Relaxed structures: In0.125Ga0.875As/In0.5625Al0.4375P on In0.125Ga0.875As(001)

Each layer is strained to the substrate's lattice, and an alloy is one quasirandom cell.

A superlattice of the two layers (Al11As24Ga20In17P24), relaxed in r2SCAN:
96
Lattice="8.0681 0 0 0 8.0681 0 0 0 34.1588" pbc="T T T"
In 0.011 8.036 0.649
Ga 0.005 4.077 0.685
Ga 4.029 4.071 0.713
Ga 4.027 8.034 0.718
As 2.011 4.04 2.138
As 6.059 4.15 2.079
As 5.976 7.957 2.147
As 2.093 0.003 2.208
Ga 2.029 2.036 3.587
In 6.045 2.037 3.573
Ga 2.027 6.04 3.585
Ga 6.041 6.037 3.612
As 4.028 6.04 5.018
As 0.007 6.051 5.002
As 0.091 2.017 5.07
As 3.948 2.024 5.085
Ga 0.019 4.047 6.438
Ga 4.019 4.046 6.438
Ga 0.018 8.055 6.44
Ga 4.018 8.053 6.443
As 6.053 -0.001 7.838
As 2.03 4.046 7.844
As 6.042 4.033 7.818
As 2.017 8.056 7.864
Ga 2.03 2.03 9.243
Ga 6.041 2.029 9.241
Ga 2.029 6.039 9.244
Ga 6.039 6.038 9.239
As 0.003 2.094 10.617
As 0.012 5.974 10.601
As 4.033 2.012 10.677
As 4.021 6.051 10.66
Ga 0.022 4.045 12.081
Ga 4.021 4.042 12.073
In 0.025 8.059 12.137
Ga 4.017 8.054 12.085
As 6.05 4.104 13.437
As 2.029 4.029 13.53
As 2.142 0.006 13.648
As 5.934 7.985 13.556
Ga 2.07 2.048 15.014
In 6.009 2.046 15.018
Ga 2.064 6.019 14.992
Ga 6.008 6.01 14.955
As 8.052 6.06 16.296
As 0.102 1.996 16.434
As 4.056 5.933 16.44
As 3.94 2.119 16.579
Al 4.033 4.069 18.02
In 8.062 4.072 17.958
In 4.037 8.02 18.016
In 8.064 8.017 18.014
P 5.965 4.036 19.417
P 2.1 4.156 19.373
P 2.015 7.958 19.532
P 6.052 8.066 19.574
In 2.027 2.073 20.833
Al 6.038 2.067 20.797
Al 2.027 6.002 20.832
Al 6.038 6.002 20.792
P 4.045 5.945 22.113
P 8.054 5.934 22.093
P 4.156 2.118 22.222
P 7.945 2.125 22.202
Al 4.07 4.066 23.564
Al 8.03 4.065 23.56
In 4.072 8.032 23.563
In 8.022 8.031 23.563
P 2.016 4.038 24.801
P 6.049 4.151 24.923
P 2.021 0.005 25.008
P 6.038 7.965 25.132
In 2.034 2.082 26.43
In 6.036 2.08 26.429
In 2.032 5.995 26.43
Al 6.037 6 26.428
P 7.955 6.023 27.796
P 8.066 2.034 27.914
P 4.15 5.933 27.866
P 4.038 2.127 27.983
Al 4.07 4.066 29.331
In 4.075 8.031 29.329
In 8.02 8.027 29.345
In 8.02 4.067 29.388
P 2.137 4.152 30.686
P 5.915 4.038 30.835
P 2.019 7.961 30.795
P 6.041 0.003 30.943
In 2.059 2.057 32.127
Al 2.054 6.019 32.122
Al 6.008 2.054 32.184
Al 6.009 6.022 32.173
P 0.02 5.934 33.37
P 7.981 2.139 33.487
P 4.008 6.051 33.508
P 4.118 2.019 33.624
